Relaxed structures: Pca21 Bi2MoO6(120) on Cm ScAl3N4(010) [wurtzite (11-20)]

1 cell of Bi2MoO6(120) on 2 of ScAl3N4(010), with [001] along [001]; the film is strained by +3.5% and +2.2% in the plane and −0.7% along its normal. The learned potential PET-MAD placed the film on the substrate, for up to three pairs of terminations. DFT then relaxed up to 6 Å on each side of the interface, with the rest of the substrate held and the rest of the film rigid, and the same atoms of each slab alone.

The strained slab of Pca21 Bi2MoO6(120) alone (32 Bi, 16 Mo and 96 O atoms), relaxed in r2SCAN+rVV10:
144
Lattice="5.592 0 0 0.0007 20.2223 0 0 0 33.6" pbc="T T F"
O 2.825 15.884 6.692
O 5.031 14.277 7.271
Mo 3.601 15.008 7.925
O 2.278 6.995 8.627
O 2.673 13.616 8.658
O 5.348 18.312 8.708
Bi 0.35 9.271 8.842
Bi 3.307 19.128 8.929
O 1.73 10.866 9.024
O 4.383 0.724 9.097
O 4.705 10.941 9.112
O 1.792 0.739 9.203
Bi 0.63 12.794 9.18
O 1.469 16.109 9.241
O 4.197 16.084 9.311
Bi 3.072 2.43 9.365
O 4.547 5.75 9.598
Mo 3.271 6.851 10.025
Mo 0.294 17.1 9.981
O 4.123 8.465 10.335
O 1.246 8.431 10.723
Bi 3.288 10.993 10.745
Bi 0.434 0.64 10.847
O 1.375 18.408 10.815
O 4.03 18.571 10.989
O 4.324 2.635 11.123
O 1.571 2.701 11.103
O 1.67 12.82 11.136
O 4.482 12.903 11.175
O 2.406 5.971 11.38
O 5.417 16.127 11.487
Bi 3.251 14.671 11.63
Bi 0.325 4.514 11.664
O 5.391 10.342 11.88
O 2.448 0.311 11.964
Mo 0.264 8.64 12.247
Mo 2.875 18.734 12.399
O 5.045 7.028 12.538
Bi 3.152 2.327 12.938
Bi 0.422 12.54 12.898
O 2.55 17.013 12.86
O 5.235 1.224 13.318
O 4.368 4.303 13.323
O 2.523 11.233 13.261
O 1.634 14.382 13.338
O 1.54 8.686 13.439
O 1.524 4.289 13.504
O 4.412 14.418 13.5
O 1.038 18.994 13.469
Bi 3.13 6.031 13.742
Bi 0.404 16.134 13.733
O 3.861 19.228 13.784
O 4.369 9.264 13.917
Mo 0.22 20.178 14.517
Mo 3.02 10.147 14.63
O 1.567 0.835 15.236
Bi 0.321 4.08 15.402
O 1.069 11.09 15.368
Bi 3.196 14.204 15.412
O 1.614 15.91 15.644
O 4.317 5.818 15.65
O 3.846 11.269 15.716
O 4.362 1.251 15.765
O 1.514 5.883 15.775
O 4.392 16.001 15.781
O 2.48 8.867 15.868
O 5.37 19.017 15.896
O 2.475 3.234 16.111
Bi 0.342 7.743 16.198
O 5.384 13.373 16.203
Bi 3.203 17.877 16.21
Mo 3.011 1.605 16.839
Mo 0.221 11.675 16.811
Bi 0.404 15.638 17.44
O 2.584 20.122 17.445
Bi 3.125 5.543 17.454
O 5.274 10.041 17.538
O 5.27 4.404 17.782
O 2.578 14.481 17.755
O 1.048 2.003 17.938
O 4.31 7.396 17.875
O 1.57 12.024 17.891
O 1.594 17.508 17.878
O 1.525 7.464 18.005
O 4.412 17.593 18.002
Bi 3.13 9.206 18.244
Bi 0.404 19.309 18.234
O 3.86 2.18 18.286
O 4.369 12.439 18.419
Mo 0.22 3.131 19.019
Mo 3.02 13.322 19.131
O 1.567 4.01 19.737
Bi 0.321 7.255 19.904
O 1.069 14.265 19.87
Bi 3.196 17.379 19.914
O 1.614 19.084 20.146
O 4.317 8.993 20.152
O 3.846 14.444 20.218
O 4.362 4.425 20.266
O 1.514 9.057 20.277
O 4.392 19.176 20.283
O 5.369 1.969 20.398
O 2.48 12.042 20.369
Bi 0.353 10.987 20.697
Bi 3.21 0.772 20.767
O 5.332 16.474 20.791
O 2.415 6.336 20.859
Mo 2.999 4.648 21.349
Mo 0.094 14.768 21.263
O 2.59 2.919 21.745
O 5.265 12.984 21.748
Bi 3.099 8.787 21.961
Bi 0.435 18.864 22.016
O 2.658 17.384 22.126
O 5.211 7.466 22.358
O 1.651 0.399 22.468
O 1.49 10.655 22.524
O 4.436 0.465 22.562
O 4.326 10.589 22.561
O 1.153 4.871 22.733
O 1.245 14.962 22.668
Bi 0.539 2.321 22.843
Bi 3.204 12.648 22.811
O 3.879 4.924 22.931
O 4.163 15.103 22.86
Mo 0.495 6.364 23.523
Mo 3.107 16.444 23.652
O 1.897 7.282 23.985
Bi 0.242 10.875 24.278
O 1.473 17.607 24.28
O 1.981 2.478 24.448
O 4.309 17.412 24.376
Bi 3.468 0.554 24.534
O 4.547 12.542 24.469
O 1.563 12.592 24.552
O 4.615 2.473 24.723
Bi 0.493 14.412 24.724
Bi 3.288 4.062 24.87
O 5.262 5.967 24.998
O 2.5 15.296 24.954
O 5.441 19.933 25.118
Mo 0.856 18.541 25.745
O 2.268 19.28 26.429
O 0.149 17.503 26.894

The interface (72 Al, 32 Bi, 16 Mo, 96 N, 96 O and 24 Sc atoms), relaxed in r2SCAN+rVV10:
336
Lattice="5.592 0 0 0.0007 20.2223 0 0 0 51.2" pbc="T T F"
Sc 2.716 4.989 6.564
N 4.553 9.406 6.644
Sc 2.717 15.1 6.564
N 4.553 19.517 6.644
N 4.642 4.471 6.847
N 4.642 14.582 6.847
N 2.857 1.934 6.93
N 2.779 6.927 6.925
N 2.858 12.045 6.93
N 2.779 17.038 6.925
Al 3.014 0.13 7.014
Al 4.407 7.66 7.048
Al 3.014 10.241 7.014
Al 4.408 17.771 7.048
Al 4.484 2.709 7.141
Al 4.484 12.82 7.141
Sc 0.026 10.06 8.239
Sc 0.026 20.172 8.239
N 1.727 4.414 8.258
Al 5.574 5.096 8.337
N 1.728 14.525 8.258
Al 5.574 15.207 8.337
N 0.006 2.033 8.435
Al 1.829 2.548 8.385
N 0.002 7.06 8.392
Al 1.869 7.601 8.38
N 2.005 9.515 8.378
N 0.006 12.145 8.435
Al 1.83 12.659 8.385
N 0.002 17.171 8.392
Al 1.869 17.712 8.38
N 2.005 19.626 8.378
Sc 2.772 5.04 9.916
N 4.581 9.48 9.916
Sc 2.773 15.152 9.916
N 4.581 19.592 9.916
Al 2.841 0.035 9.984
N 2.82 2.008 9.989
Al 4.686 2.615 10.026
N 4.776 4.523 9.981
N 2.784 7.117 10.004
Al 4.636 7.603 10.01
Al 2.841 10.146 9.984
N 2.82 12.119 9.989
Al 4.686 12.726 10.026
N 4.776 14.634 9.981
N 2.784 17.228 10.004
Al 4.636 17.714 10.01
Sc 0.001 -0.002 11.57
N 0.002 2.079 11.57
Al 1.863 2.544 11.57
N 1.758 4.414 11.57
Al 0.037 5.108 11.57
N 0.039 7.068 11.57
Al 1.907 7.681 11.57
N 1.998 9.583 11.57
Sc 0.002 10.11 11.57
N 0.003 12.19 11.57
Al 1.863 12.656 11.57
N 1.758 14.525 11.57
Al 0.037 15.219 11.57
N 0.04 17.179 11.57
Al 1.907 17.792 11.57
N 1.998 19.694 11.57
Al 2.833 0.052 13.171
N 2.835 2.012 13.171
Al 4.702 2.625 13.171
N 4.794 4.527 13.171
Sc 2.797 5.054 13.171
N 2.799 7.134 13.171
Al 4.659 7.6 13.171
N 4.554 9.47 13.171
Al 2.833 10.163 13.171
N 2.835 12.123 13.171
Al 4.703 12.736 13.171
N 4.794 14.639 13.171
Sc 2.798 15.165 13.171
N 2.799 17.245 13.171
Al 4.659 17.711 13.171
N 4.555 19.581 13.171
Sc 0.001 -0.002 14.771
N 0.002 2.079 14.771
Al 1.863 2.544 14.771
N 1.758 4.414 14.771
Al 0.037 5.108 14.771
N 0.039 7.068 14.771
Al 1.907 7.681 14.771
N 1.998 9.583 14.771
Sc 0.002 10.11 14.771
N 0.003 12.19 14.771
Al 1.863 12.656 14.771
N 1.758 14.525 14.771
Al 0.037 15.219 14.771
N 0.04 17.179 14.771
Al 1.907 17.792 14.771
N 1.998 19.694 14.771
Al 2.833 0.052 16.372
N 2.835 2.012 16.372
Al 4.702 2.625 16.372
N 4.794 4.527 16.372
Sc 2.797 5.054 16.372
N 2.799 7.134 16.372
Al 4.659 7.6 16.372
N 4.554 9.47 16.372
Al 2.833 10.163 16.372
N 2.835 12.123 16.372
Al 4.703 12.736 16.372
N 4.794 14.639 16.372
Sc 2.798 15.165 16.372
N 2.799 17.245 16.372
Al 4.659 17.711 16.372
N 4.555 19.581 16.372
Sc 0.001 -0.002 17.973
N 0.002 2.079 17.973
Al 1.863 2.544 17.973
N 1.758 4.414 17.973
Al 0.037 5.108 17.973
N 0.039 7.068 17.973
Al 1.907 7.681 17.973
N 1.998 9.583 17.973
Sc 0.002 10.11 17.973
N 0.003 12.19 17.973
Al 1.863 12.656 17.973
N 1.758 14.525 17.973
Al 0.037 15.219 17.973
N 0.04 17.179 17.973
Al 1.907 17.792 17.973
N 1.998 19.694 17.973
N 2.83 1.983 19.531
Al 4.684 2.606 19.543
N 4.772 4.508 19.549
N 2.81 7.13 19.504
Al 4.651 7.639 19.537
Al 2.846 0.013 19.564
Sc 2.787 5.059 19.604
N 4.575 9.521 19.633
Al 2.832 10.182 19.595
N 2.83 12.15 19.574
Al 4.709 12.729 19.569
N 4.807 14.641 19.597
Sc 2.796 15.125 19.616
N 2.808 17.201 19.569
Al 4.666 17.693 19.578
N 4.582 19.574 19.614
Al 1.81 2.511 21.034
Al 1.877 7.703 21.039
N 5.566 1.991 21.108
Al 0.013 5.113 21.145
N 0.029 7.086 21.066
N 2.002 19.61 21.135
N 1.748 4.379 21.243
N 1.988 9.611 21.206
N 5.58 12.197 21.158
Al 1.849 12.649 21.154
Al 0.051 15.206 21.211
N 0.042 17.171 21.177
Al 1.921 17.714 21.182
Sc 5.568 10.115 21.334
N 1.802 14.538 21.299
Sc 0.008 20.136 21.279
N 2.821 7.098 22.51
N 2.724 1.9 22.631
N 4.718 4.362 22.643
Al 4.555 2.483 22.669
Al 4.627 7.623 22.7
Al 2.822 20.137 22.707
N 2.818 12.094 22.779
Al 4.667 12.685 22.781
N 2.846 17.225 22.817
Al 4.698 17.702 22.823
Sc 2.794 5.082 22.852
Al 2.826 10.101 22.886
N 4.823 14.61 22.855
N 4.578 9.482 23.029
Sc 2.845 15.164 22.969
N 4.574 19.571 22.964
Al 1.416 2.618 23.759
N 0.06 6.84 23.972
Al 1.706 7.54 23.954
Al 1.604 12.791 24.017
N 5.486 1.768 24.194
Al 5.532 5.08 24.198
N 0.033 12.01 24.191
Al 0.21 15.372 24.275
N 0.151 17.19 24.273
N 1.979 19.646 24.331
N 1.619 4.277 24.442
N 1.925 9.337 24.409
Al 1.913 17.753 24.403
N 1.768 14.489 24.59
Sc 5.544 19.992 24.784
Sc 5.526 10.174 24.866
O 2.639 6.635 25.197
O 4.292 4.402 25.352
Bi 2.807 1.081 25.515
Mo 2.74 4.961 26.049
O 2.475 17.217 26.059
Bi 2.735 8.839 26.448
O 4.027 10.607 26.467
O 4.239 0.155 26.664
O 4.933 7.984 26.686
O 0.756 5.611 26.767
O 1.275 10.703 26.83
O 1.259 0.624 26.863
O 2.229 3.424 26.986
Bi 2.762 12.293 27.095
O 4.463 15.559 27.111
Bi 0.165 2.407 27.252
O 3.485 5.784 27.496
Mo 3.09 16.49 27.595
Mo 5.444 6.647 27.866
O 1.171 7.602 28.64
O 2.186 15.277 28.595
O 0.947 17.684 28.612
Bi 0.133 10.413 28.659
O 3.723 17.775 28.669
Bi 3.068 0.155 28.797
O 4.037 12.211 28.858
O 4.065 2.099 29.048
O 1.272 12.329 28.959
O 1.228 2.227 29.101
O 4.029 7.81 29.114
O 5.258 5.36 29.231
Bi 2.825 3.99 29.494
Bi 0.041 14.209 29.487
O 2.187 9.842 29.553
O 5.086 19.86 29.569
Mo 0.01 18.101 29.983
Mo 2.66 8.049 30.165
O 4.994 16.439 30.61
O 2.27 6.347 30.7
Bi 2.871 11.875 30.688
Bi 0.061 1.871 30.833
O 2.274 0.672 31.025
O 4.965 10.847 31.057
O 4.009 13.875 31.09
O 1.265 18.436 31.194
O 1.308 3.718 31.254
O 4.112 3.807 31.29
O 0.74 8.422 31.257
O 1.226 13.9 31.293
Bi 0.105 5.522 31.522
Bi 2.832 15.642 31.532
O 3.561 8.617 31.574
O 4.07 18.875 31.707
Mo 5.513 9.567 32.307
Mo 2.721 19.758 32.419
O 1.268 10.446 33.025
O 0.77 0.479 33.158
Bi 2.897 3.593 33.202
Bi 0.022 13.691 33.192
O 1.314 5.298 33.434
O 4.019 15.429 33.44
O 3.546 0.657 33.506
O 4.093 5.39 33.571
O 4.063 10.861 33.554
O 1.215 15.494 33.565
O 5.071 8.405 33.686
O 2.182 18.478 33.657
O 2.176 12.844 33.901
O 5.085 2.761 33.992
Bi 2.904 7.265 33.999
Bi 0.043 17.354 33.987
Mo 5.514 1.063 34.6
Mo 2.712 11.216 34.629
Bi 0.105 5.027 35.229
O 2.284 9.511 35.234
Bi 2.826 15.154 35.243
O 4.976 19.652 35.328
O 2.279 3.87 35.545
O 4.971 14.014 35.571
O 1.27 1.412 35.681
O 1.295 6.896 35.668
O 0.749 11.614 35.728
O 4.012 17.006 35.664
O 4.112 6.982 35.791
O 1.226 17.075 35.795
Bi 0.105 8.697 36.024
Bi 2.832 18.816 36.033
O 3.561 11.791 36.075
O 4.07 1.827 36.208
Mo 5.513 12.741 36.808
Mo 2.721 2.71 36.921
O 1.268 13.621 37.526
O 0.77 3.653 37.659
Bi 2.897 6.767 37.703
Bi 0.022 16.866 37.693
O 1.315 8.473 37.935
O 4.019 18.604 37.941
O 3.547 3.832 38.007
O 4.093 8.565 38.072
O 4.064 14.036 38.056
O 1.215 18.668 38.066
O 2.181 1.43 38.159
O 5.071 11.58 38.187
Bi 0.045 0.294 38.502
Bi 2.94 10.504 38.501
O 5.028 5.886 38.595
O 2.197 16.041 38.664
Mo 5.401 4.147 39.053
Mo 2.77 14.341 39.253
O 4.94 2.43 39.563
Bi 0.095 8.241 39.706
O 2.315 12.524 39.676
Bi 2.84 18.222 39.77
O 2.324 6.822 39.981
O 1.341 10.067 40.128
O 4.915 17.165 40.125
O 1.185 0.098 40.35
O 4.14 10.133 40.319
O 0.892 14.527 40.444
O 4.036 20.195 40.396
O 0.958 4.358 40.453
Bi 0.227 11.963 40.498
Bi 2.852 1.91 40.586
O 3.718 14.745 40.613
O 3.912 4.602 40.745
Mo 0.228 16.01 41.284
Mo 2.872 5.912 41.479
O 1.634 16.988 41.648
Bi 5.527 0.249 42.085
Bi 2.841 9.867 42.115
O 4.053 6.951 42.225
O 1.22 7.36 42.171
O 4.257 1.956 42.26
O 1.285 1.987 42.366
Bi 0.135 3.755 42.49
O 1.067 11.252 42.478
O 2.119 4.912 42.761
O 3.845 11.627 42.807
O 5.1 15.695 42.787
O 4.715 9.161 43.642
Mo 0.4 7.747 43.727
Bi 5.351 11.148 44.083
O 0.005 6.348 44.618
O 1.604 8.667 44.571

The strained slab of Pca21 Bi2MoO6(120) alone (32 Bi, 16 Mo and 96 O atoms), relaxed in r2SCAN+rVV10:
144
Lattice="5.592 0 0 0.0007 20.2223 0 0 0 33.6" pbc="T T F"
O 4.409 3.631 6.848
O 2.865 5.996 6.787
Bi 2.606 1.208 7.317
Mo 3.223 4.59 7.683
O 1.939 3.193 7.762
O 1.098 0.72 8.587
O 4.942 7.414 8.662
O 2.316 16.845 8.665
O 3.909 1.079 8.906
Bi 2.947 8.552 8.923
O 4.099 10.308 9.064
O 4.054 4.97 9.237
O 1.31 5.397 9.186
O 1.488 10.332 9.191
Bi 0.074 2.46 9.297
Bi 2.753 12.041 9.347
O 4.462 15.562 9.778
Mo 0.1 6.399 9.935
Mo 3.058 16.531 10.158
O 1.121 7.716 10.688
Bi 3.061 0.364 10.917
Bi 0.081 10.376 10.856
O 0.974 17.797 10.866
O 3.746 7.951 10.969
O 1.282 12.307 11.046
O 3.716 18.027 10.992
O 1.393 2.185 11.089
O 4.014 12.188 11.079
O 4.197 2.249 11.278
O 2.152 15.369 11.302
O 5.154 5.484 11.43
Bi 2.945 4.078 11.709
Bi 0.078 14.319 11.662
O 5.125 20.018 11.75
O 2.131 9.873 11.927
Mo 5.566 18.197 12.189
Mo 2.609 8.144 12.385
O 2.26 6.396 12.826
O 5.014 16.47 12.752
Bi 0.201 1.811 12.898
Bi 2.847 12.014 12.912
O 2.356 0.708 13.201
O 1.367 3.769 13.332
O 4.965 10.837 13.31
O 4.05 13.888 13.328
O 0.751 8.371 13.445
O 1.205 18.547 13.431
O 4.143 3.808 13.485
O 1.256 13.902 13.489
Bi 0.135 5.524 13.717
Bi 2.862 15.643 13.727
O 3.591 8.618 13.769
O 4.101 18.877 13.902
Mo 5.543 9.568 14.502
Mo 2.751 19.759 14.614
O 1.298 10.448 15.22
O 0.8 0.48 15.353
Bi 2.927 3.594 15.397
Bi 0.052 13.693 15.387
O 1.345 5.3 15.629
O 4.049 15.43 15.635
O 3.577 0.659 15.701
O 4.094 10.863 15.75
O 4.123 5.391 15.766
O 1.245 15.495 15.76
O 5.101 8.407 15.881
O 2.212 18.48 15.853
O 2.206 12.846 16.096
O 5.115 2.763 16.187
Bi 2.934 7.267 16.195
Bi 0.074 17.355 16.183
Mo 5.544 1.065 16.796
Mo 2.743 11.217 16.824
Bi 0.135 5.028 17.425
O 2.314 9.512 17.43
Bi 2.856 15.155 17.439
O 5.006 19.653 17.523
O 2.309 3.871 17.74
O 5.002 14.016 17.766
O 1.301 1.414 17.876
O 1.325 6.898 17.863
O 0.779 11.615 17.923
O 4.042 17.008 17.859
O 4.143 6.983 17.986
O 1.256 17.076 17.99
Bi 0.135 8.699 18.219
Bi 2.862 18.818 18.229
O 3.592 11.793 18.271
O 4.1 1.829 18.403
Mo 5.543 12.743 19.004
Mo 2.751 2.712 19.116
O 1.298 13.622 19.722
O 0.8 3.655 19.855
Bi 2.927 6.769 19.899
Bi 0.052 16.867 19.889
O 1.345 8.474 20.131
O 4.049 18.605 20.136
O 3.577 3.834 20.203
O 4.123 8.566 20.268
O 4.094 14.037 20.251
O 1.245 18.67 20.261
O 2.211 1.432 20.354
O 5.101 11.581 20.383
Bi 0.075 0.296 20.697
Bi 2.97 10.506 20.696
O 5.058 5.887 20.79
O 2.228 16.043 20.859
Mo 5.431 4.148 21.249
Mo 2.8 14.342 21.448
O 4.971 2.431 21.758
Bi 0.126 8.243 21.902
O 2.345 12.526 21.871
Bi 2.87 18.224 21.965
O 2.354 6.824 22.177
O 1.371 10.069 22.323
O 4.945 17.166 22.321
O 1.215 0.1 22.545
O 4.17 10.135 22.515
O 0.988 4.36 22.649
O 0.923 14.529 22.639
O 4.066 20.197 22.592
Bi 0.258 11.964 22.693
Bi 2.882 1.911 22.781
O 3.748 14.747 22.809
O 3.942 4.604 22.94
Mo 0.258 16.012 23.479
Mo 2.902 5.914 23.674
O 1.664 16.989 23.844
Bi 5.557 0.251 24.28
Bi 2.871 9.869 24.311
O 4.083 6.953 24.42
O 1.25 7.362 24.366
O 4.287 1.957 24.456
O 1.315 1.989 24.561
Bi 0.165 3.756 24.686
O 1.097 11.253 24.673
O 2.149 4.914 24.957
O 3.875 11.629 25.003
O 5.131 15.697 24.983
O 4.745 9.162 25.838
Mo 0.43 7.748 25.923
Bi 5.381 11.149 26.278
O 0.035 6.35 26.814
O 1.634 8.669 26.766
